Relaxed structures: IrAu8

The amount of Cu in IrAu8 was varied, by putting it in place of one Au atom (next to 11 Au and 1 Ir) in cells of 27, 18 and 9 atoms. In each cell the atoms and the lattice relaxed.

IrAu8 (I4/mmm), relaxed in PBEsol:
{"group": "I4/mmm", "cell": {"a": 8.592, "c": 4.058}, "sites": [["Au", "8h", 0.1644, 0.1644, 0.5], ["Au", "8i", 0, 0.331, 0], ["Ir", "2a", 0, 0, 0]]}

IrAu8 (I4/mmm), relaxed in r2SCAN+D3(BJ)-ATM+SOC:
{"group": "I4/mmm", "cell": {"a": 8.611, "c": 4.088}, "sites": [["Au", "8h", 0.1644, 0.1644, 0.5], ["Au", "8i", 0, 0.3311, 0], ["Ir", "2a", 0, 0, 0]]}

IrAu8 (I4/mmm), relaxed in HISS:
{"group": "I4/mmm", "cell": {"a": 8.623, "c": 4.119}, "sites": [["Au", "8h", 0.1639, 0.1639, 0.5], ["Au", "8i", 0, 0.3302, 0], ["Ir", "2a", 0, 0, 0]]}

IrAu8 (I4/mmm), relaxed in HSE06:
{"group": "I4/mmm", "cell": {"a": 8.633, "c": 4.129}, "sites": [["Au", "8h", 0.164, 0.164, 0.5], ["Au", "8i", 0, 0.3303, 0], ["Ir", "2a", 0, 0, 0]]}

Cu substituting for Au (next to 11 Au and 1 Ir) in IrAu8 (I4/mmm), 4.17% Cu, relaxed in r2SCAN:
{"group": "Imm2", "cell": {"a": 8.572, "b": 12.329, "c": 8.649}, "sites": [["Au", "2a", 0, 0, 0.3355], ["Au", "4c", 0.1642, 0.5, 0.8358], ["Au", "4c", 0.168, 0.5, 0.164], ["Au", "4c", 0.1688, 0.5, 0.5001], ["Au", "4d", 0, 0.3327, 0.6692], ["Au", "4d", 0, 0.3328, 0.3302], ["Au", "8e", 0.1626, 0.1639, 0.8331], ["Au", "8e", 0.1642, 0.1667, 0.163], ["Au", "8e", 0.1667, 0.1641, 0.502], ["Cu", "2a", 0, 0, 0.6786], ["Ir", "2a", 0, 0, 0.9954], ["Ir", "4d", 0, 0.3331, 0.9997]]}

Cu substituting for Au (next to 11 Au and 1 Ir) in IrAu8 (I4/mmm), 4.17% Cu, relaxed in PBEsol:
{"group": "Imm2", "cell": {"a": 8.517, "b": 12.231, "c": 8.535}, "sites": [["Au", "2a", 0, 0, 0.3356], ["Au", "4c", 0.1644, 0.5, 0.8353], ["Au", "4c", 0.1681, 0.5, 0.1644], ["Au", "4c", 0.1687, 0.5, 0.5], ["Au", "4d", 0, 0.3328, 0.6686], ["Au", "4d", 0, 0.333, 0.3309], ["Au", "8e", 0.1627, 0.1642, 0.8332], ["Au", "8e", 0.1645, 0.1668, 0.1638], ["Au", "8e", 0.1666, 0.1643, 0.5018], ["Cu", "2a", 0, 0, 0.6756], ["Ir", "2a", 0, 0, 0.996], ["Ir", "4d", 0, 0.3332, 0.9996]]}

Cu substituting for Au (next to 11 Au and 1 Ir) in IrAu8 (I4/mmm), 4.17% Cu, relaxed in r2SCAN+D3(BJ)-ATM+SOC:
{"group": "Imm2", "cell": {"a": 8.552, "b": 12.282, "c": 8.564}, "sites": [["Au", "2a", 0, 0, 0.3359], ["Au", "4c", 0.1644, 0.5, 0.8353], ["Au", "4c", 0.1683, 0.5, 0.1644], ["Au", "4c", 0.1687, 0.5, 0.5], ["Au", "4d", 0, 0.3327, 0.6686], ["Au", "4d", 0, 0.333, 0.3308], ["Au", "8e", 0.1627, 0.1639, 0.833], ["Au", "8e", 0.1645, 0.1668, 0.1638], ["Au", "8e", 0.1665, 0.1642, 0.5019], ["Cu", "2a", 0, 0, 0.6761], ["Ir", "2a", 0, 0, 0.9961], ["Ir", "4d", 0, 0.3331, 0.9996]]}

Cu substituting for Au (next to 11 Au and 1 Ir) in IrAu8 (I4/mmm), 4.17% Cu, relaxed in HISS:
{"group": "Imm2", "cell": {"a": 8.521, "b": 12.484, "c": 8.558}, "sites": [["Au", "2a", 0, 0, 0.6644], ["Au", "4c", 0.1639, 0.5, 0.164], ["Au", "4c", 0.1675, 0.5, 0.8362], ["Au", "4c", 0.1696, 0.5, 0.5], ["Au", "4d", 0, 0.3326, 0.3305], ["Au", "4d", 0, 0.3332, 0.6702], ["Au", "8e", 0.1625, 0.1641, 0.1663], ["Au", "8e", 0.164, 0.1666, 0.8366], ["Au", "8e", 0.168, 0.1649, 0.4988], ["Cu", "2a", 0, 0, 0.323], ["Ir", "2a", 0, 0, 0.0034], ["Ir", "4d", 0, 0.3329, 0.0004]]}

Cu substituting for Au (next to 11 Au and 1 Ir) in IrAu8 (I4/mmm), 4.17% Cu, relaxed in HSE06:
{"group": "Imm2", "cell": {"a": 8.537, "b": 12.503, "c": 8.564}, "sites": [["Au", "2a", 0, 0, 0.6645], ["Au", "4c", 0.1639, 0.5, 0.1641], ["Au", "4c", 0.1676, 0.5, 0.8361], ["Au", "4c", 0.1693, 0.5, 0.4999], ["Au", "4d", 0, 0.3325, 0.3306], ["Au", "4d", 0, 0.3331, 0.6701], ["Au", "8e", 0.1626, 0.164, 0.1663], ["Au", "8e", 0.164, 0.1667, 0.8366], ["Au", "8e", 0.1678, 0.1648, 0.4987], ["Cu", "2a", 0, 0, 0.3229], ["Ir", "2a", 0, 0, 0.0035], ["Ir", "4d", 0, 0.333, 0.0005]]}

Cu substituting for Au (next to 11 Au and 1 Ir) in IrAu8 (I4/mmm), 6.25% Cu, relaxed in r2SCAN:
18
Lattice="-4.2891 4.3024 2.0617 4.2891 4.3024 2.0617 0 -0.0184 -8.2076" pbc="T T T"
Au -1.409 1.436 -6.157
Au -0.007 2.844 -4.136
Au -2.856 2.883 -4.137
Au -2.857 5.673 -4.13
Au -0.024 5.708 -4.127
Au -1.395 1.399 -2.043
Ir -4.281 4.293 -2.042
Au -1.449 4.293 -2.042
Au 1.451 4.293 -2.042
Au -1.395 7.188 -2.041
Au -2.857 2.914 0.046
Au -0.024 2.879 0.043
Au -2.856 5.704 0.053
Au -0.007 5.743 0.052
Ir -4.257 4.302 2.062
Cu -1.52 4.302 2.062
Au 1.417 4.302 2.062
Au -1.409 7.151 2.073

Cu substituting for Au (next to 11 Au and 1 Ir) in IrAu8 (I4/mmm), 6.25% Cu, relaxed in PBEsol:
18
Lattice="-4.2502 4.2688 2.0375 4.2502 4.2688 2.0375 0 -0.0119 -8.1246" pbc="T T T"
Au -1.399 1.428 -6.095
Au -0.008 2.828 -4.094
Au -2.832 2.863 -4.094
Au -2.83 5.637 -4.089
Au -0.021 5.67 -4.088
Au -1.389 1.396 -2.024
Ir -4.242 4.263 -2.025
Au -1.432 4.263 -2.025
Au 1.434 4.263 -2.025
Au -1.389 7.13 -2.025
Au -2.83 2.889 0.04
Au -0.021 2.855 0.038
Au -2.832 5.663 0.044
Au -0.008 5.697 0.044
Ir -4.221 4.269 2.038
Cu -1.487 4.269 2.038
Au 1.405 4.269 2.038
Au -1.399 7.098 2.046

Cu substituting for Au (next to 11 Au and 1 Ir) in IrAu8 (I4/mmm), 6.25% Cu, relaxed in r2SCAN+D3(BJ)-ATM+SOC:
18
Lattice="-4.2785 4.2856 2.039 4.2785 4.2856 2.039 0 -0.0117 -8.1313" pbc="T T T"
Au -1.407 1.435 -6.099
Au -0.009 2.841 -4.1
Au -2.85 2.874 -4.1
Au -2.847 5.659 -4.096
Au -0.024 5.69 -4.095
Au -1.397 1.403 -2.027
Ir -4.269 4.28 -2.027
Au -1.442 4.28 -2.027
Au 1.442 4.28 -2.027
Au -1.397 7.157 -2.026
Au -2.847 2.901 0.043
Au -0.024 2.87 0.042
Au -2.85 5.685 0.047
Au -0.009 5.719 0.046
Ir -4.251 4.286 2.039
Cu -1.5 4.286 2.039
Au 1.415 4.286 2.039
Au -1.407 7.125 2.046

Cu substituting for Au (next to 11 Au and 1 Ir) in IrAu8 (I4/mmm), 6.25% Cu, relaxed in HISS:
18
Lattice="-4.2654 4.2743 2.0782 4.2654 4.2743 2.0782 0 -0.0166 -8.2768" pbc="T T T"
Au -1.401 1.424 -6.209
Au -0.006 2.822 -4.16
Au -2.845 2.872 -4.166
Au -2.849 5.644 -4.158
Au -0.015 5.689 -4.151
Au -1.39 1.388 -2.061
Ir -4.258 4.266 -2.06
Au -1.443 4.266 -2.06
Au 1.45 4.266 -2.06
Au -1.39 7.144 -2.059
Au -0.015 2.843 0.03
Au -2.849 2.888 0.038
Au -2.845 5.66 0.045
Au -0.006 5.71 0.04
Ir -4.24 4.274 2.078
Cu -1.505 4.274 2.078
Au 1.412 4.274 2.078
Au -1.401 7.108 2.089

Cu substituting for Au (next to 11 Au and 1 Ir) in IrAu8 (I4/mmm), 6.25% Cu, relaxed in HSE06:
18
Lattice="-4.2697 4.2824 2.0815 4.2697 4.2824 2.0815 0 -0.0169 -8.2897" pbc="T T T"
Au -1.403 1.428 -6.218
Au -0.006 2.828 -4.168
Au -2.847 2.875 -4.173
Au -2.85 5.653 -4.166
Au -0.017 5.697 -4.159
Au -1.391 1.391 -2.065
Ir -4.261 4.274 -2.063
Au -1.444 4.274 -2.063
Au 1.45 4.274 -2.063
Au -1.391 7.157 -2.062
Au -2.85 2.895 0.039
Au -0.017 2.851 0.032
Au -2.847 5.672 0.046
Au -0.006 5.72 0.042
Ir -4.244 4.282 2.082
Cu -1.505 4.282 2.082
Au 1.413 4.282 2.082
Au -1.403 7.12 2.092

Cu substituting for Au (next to 11 Au and 1 Ir) in IrAu8 (I4/mmm), 12.5% Cu, relaxed in r2SCAN:
9
Lattice="0 0 -4.0001 -4.3202 -4.2954 2.0001 -4.3202 4.2954 -2.0001" pbc="T T T"
Au -5.726 2.85 -4
Au -7.173 -1.382 -2
Au -4.355 -1.407 -2
Au -7.173 1.382 -2
Au -4.355 1.407 -2
Au -5.726 -2.85 0
Ir -8.601 0 0
Cu -5.845 0 0
Au -2.889 0 0

Cu substituting for Au (next to 11 Au and 1 Ir) in IrAu8 (I4/mmm), 12.5% Cu, relaxed in PBEsol:
9
Lattice="0 0 -3.9796 -4.2678 -4.2591 1.9898 -4.2678 4.2591 -1.9898" pbc="T T T"
Au -5.664 2.824 -3.98
Au -7.089 -1.372 -1.99
Au -4.299 -1.399 -1.99
Au -7.089 1.372 -1.99
Au -4.299 1.399 -1.99
Au -5.664 -2.824 0
Ir -8.5 0 0
Cu -5.755 0 0
Au -2.856 0 0

Cu substituting for Au (next to 11 Au and 1 Ir) in IrAu8 (I4/mmm), 12.5% Cu, relaxed in r2SCAN+D3(BJ)-ATM+SOC:
9
Lattice="0 0 -3.9829 -4.2917 -4.2784 1.9915 -4.2917 4.2784 -1.9915" pbc="T T T"
Au -5.694 2.837 -3.983
Au -7.125 -1.377 -1.991
Au -4.326 -1.402 -1.991
Au -7.125 1.377 -1.991
Au -4.326 1.402 -1.991
Au -5.694 -2.837 0
Ir -8.547 0 0
Cu -5.789 0 0
Au -2.874 0 0

Cu substituting for Au (next to 11 Au and 1 Ir) in IrAu8 (I4/mmm), 12.5% Cu, relaxed in HISS:
9
Lattice="0 0 -4.0446 -4.2845 -4.2727 2.0223 -4.2845 4.2727 -2.0223" pbc="T T T"
Au -5.683 2.84 -4.045
Au -7.122 -1.375 -2.022
Au -4.309 -1.417 -2.022
Au -7.122 1.375 -2.022
Au -4.309 1.417 -2.022
Au -5.683 -2.84 0
Ir -8.538 0 0
Cu -5.784 0 0
Au -2.864 0 0

Cu substituting for Au (next to 11 Au and 1 Ir) in IrAu8 (I4/mmm), 12.5% Cu, relaxed in HSE06:
9
Lattice="0 0 -4.0517 -4.2898 -4.2791 2.0258 -4.2898 4.2791 -2.0258" pbc="T T T"
Au -5.69 2.842 -4.052
Au -7.13 -1.378 -2.026
Au -4.315 -1.416 -2.026
Au -7.13 1.378 -2.026
Au -4.315 1.416 -2.026
Au -5.69 -2.842 0
Ir -8.547 0 0
Cu -5.793 0 0
Au -2.867 0 0
